Relaxed structures: TaMo10

Films of TaMo10 with (110) faces were cut to different thicknesses. Each has the bulk's composition, and bare surfaces. Indices refer to the conventional cell of the ordered crystal (C2/m). On the cubic axes of the simpler crystal in which Mo and Ta aren't told apart, (110) is of the type {653}. The in-plane lattice was held at the bulk's, and all atoms relaxed.

TaMo10 (C2/m), relaxed in PBEsol:
{"group": "C2/m", "cell": {"a": 12.948, "b": 4.44, "c": 6.849, "beta": 119.95}, "sites": [["Mo", "4i", 0.0451, 0.5, 0.7267], ["Mo", "4i", 0.091, 0, 0.4562], ["Mo", "4i", 0.1384, 0.5, 0.1837], ["Mo", "4i", 0.1828, 0, 0.9079], ["Mo", "4i", 0.2278, 0.5, 0.6367], ["Ta", "2a", 0, 0, 0]]}

The (110) surface of TaMo10 (C2/m), 4.1 Å film, relaxed in r2SCAN:
11
Lattice="6.8919 -0.0025 0 -3.255 6.0771 0 0 0 16.7561" pbc="T T F"
Mo 1.547 5.668 6.818
Mo 0.42 0.655 7.092
Mo 2.907 1.606 7.374
Mo 5.47 2.495 7.687
Mo 1.07 3.469 8.111
Ta 3.638 4.429 8.378
Mo -0.687 5.391 8.646
Mo 5.06 0.286 9.069
Mo 0.731 1.177 9.382
Mo 3.218 2.128 9.664
Mo -1.164 3.192 9.938

The (110) surface of TaMo10 (C2/m), 4.1 Å film, relaxed in PBEsol:
11
Lattice="6.8492 0 0 -3.2326 6.0327 0 0 0 16.7561" pbc="T T F"
Mo 1.543 5.636 6.83
Mo 0.408 0.648 7.094
Mo 2.886 1.581 7.38
Mo 5.432 2.48 7.679
Mo 1.063 3.444 8.104
Ta 3.617 4.399 8.378
Mo -0.679 5.354 8.653
Mo 5.034 0.285 9.078
Mo 0.731 1.183 9.377
Mo 3.209 2.117 9.663
Mo -1.159 3.161 9.926

The (110) surface of TaMo10 (C2/m), 8.3 Å film, relaxed in r2SCAN:
22
Lattice="6.8919 -0.0025 0 -3.255 6.0771 0 0 0 20.8848" pbc="T T F"
Mo 1.5 5.788 6.75
Mo 0.353 0.733 7.039
Mo 2.933 1.6 7.374
Mo 5.511 2.491 7.71
Mo 1.076 3.509 8.009
Ta 3.628 4.433 8.297
Mo -0.71 5.374 8.68
Mo 5.08 0.26 9.109
Mo 0.726 1.201 9.483
Mo 3.254 2.158 9.852
Mo -1.085 3.138 10.246
Mo 1.469 4.077 10.639
Mo 4.022 5.054 11.033
Mo -0.343 6.014 11.402
Mo 5.451 0.875 11.775
Mo 1.094 1.84 12.204
Ta 3.647 2.779 12.588
Mo -0.692 3.706 12.875
Mo 1.765 4.721 13.174
Mo -2.549 5.615 13.511
Mo 3.285 0.404 13.846
Mo 5.776 1.424 14.135

The (110) surface of TaMo10 (C2/m), 8.3 Å film, relaxed in PBEsol:
22
Lattice="6.8492 0 0 -3.2326 6.0327 0 0 0 20.8848" pbc="T T F"
Mo 1.491 5.752 6.773
Mo 0.352 0.726 7.06
Mo 2.908 1.582 7.391
Mo 5.475 2.473 7.725
Mo 1.07 3.486 8.02
Ta 3.609 4.397 8.309
Mo -0.707 5.336 8.691
Mo 5.048 0.26 9.127
Mo 0.723 1.195 9.496
Mo 3.235 2.145 9.86
Mo -1.075 3.119 10.251
Mo 1.459 4.044 10.634
Mo 3.999 5.018 11.025
Mo -0.339 5.968 11.389
Mo 5.417 0.871 11.758
Mo 1.091 1.828 12.194
Ta 3.624 2.766 12.576
Mo -0.686 3.677 12.865
Mo 1.758 4.69 13.16
Mo -2.524 5.582 13.494
Mo 3.264 0.405 13.825
Mo 5.742 1.411 14.112

The (110) surface of TaMo10 (C2/m), 12.4 Å film, relaxed in r2SCAN:
33
Lattice="6.8919 -0.0025 0 -3.255 6.0771 0 0 0 25.0135" pbc="T T F"
Mo 1.483 5.763 6.718
Mo 0.322 0.72 7.036
Mo 2.945 1.569 7.356
Mo 5.505 2.494 7.696
Mo 1.073 3.516 8.001
Ta 3.633 4.424 8.288
Mo -0.711 5.381 8.678
Mo 5.072 0.263 9.106
Mo 0.717 1.198 9.47
Mo 3.25 2.154 9.824
Mo -1.093 3.131 10.227
Mo 1.458 4.074 10.612
Mo 3.994 5.052 10.975
Mo -0.361 5.995 11.368
Mo 5.458 0.859 11.759
Mo 1.083 1.817 12.131
Ta 3.638 2.783 12.507
Mo -0.699 3.751 12.882
Mo 1.819 4.707 13.254
Mo -2.51 5.65 13.646
Mo 3.282 0.514 14.038
Mo 5.818 1.492 14.402
Mo 1.477 2.438 14.787
Mo 4.026 3.412 15.189
Mo -0.333 4.37 15.543
Mo 2.204 5.303 15.907
Mo 1.096 0.187 16.335
Ta 3.643 1.142 16.725
Mo -0.689 2.053 17.012
Mo 1.771 3.073 17.318
Mo 4.331 3.997 17.658
Mo 0.062 4.849 17.977
Mo 2.538 5.88 18.296

The (110) surface of TaMo10 (C2/m), 12.4 Å film, relaxed in PBEsol:
33
Lattice="6.8492 0 0 -3.2326 6.0327 0 0 0 25.0135" pbc="T T F"
Mo 1.471 5.725 6.76
Mo 0.321 0.713 7.075
Mo 2.925 1.551 7.39
Mo 5.469 2.478 7.727
Mo 1.069 3.489 8.025
Ta 3.615 4.389 8.314
Mo -0.709 5.339 8.702
Mo 5.04 0.262 9.137
Mo 0.715 1.194 9.497
Mo 3.232 2.142 9.848
Mo -1.082 3.109 10.245
Mo 1.448 4.046 10.626
Mo 3.972 5.017 10.987
Mo -0.357 5.951 11.375
Mo 5.425 0.856 11.764
Mo 1.077 1.806 12.135
Ta 3.617 2.765 12.507
Mo -0.693 3.724 12.878
Mo 1.809 4.674 13.25
Mo -2.491 5.61 13.638
Mo 3.261 0.513 14.027
Mo 5.785 1.483 14.387
Mo 1.466 2.42 14.768
Mo 4.002 3.387 15.165
Mo -0.331 4.335 15.516
Mo 2.193 5.268 15.877
Mo 1.093 0.19 16.311
Ta 3.618 1.14 16.7
Mo -0.685 2.04 16.988
Mo 1.764 3.051 17.287
Mo 4.309 3.978 17.624
Mo 0.062 4.816 17.939
Mo 2.529 5.836 18.253
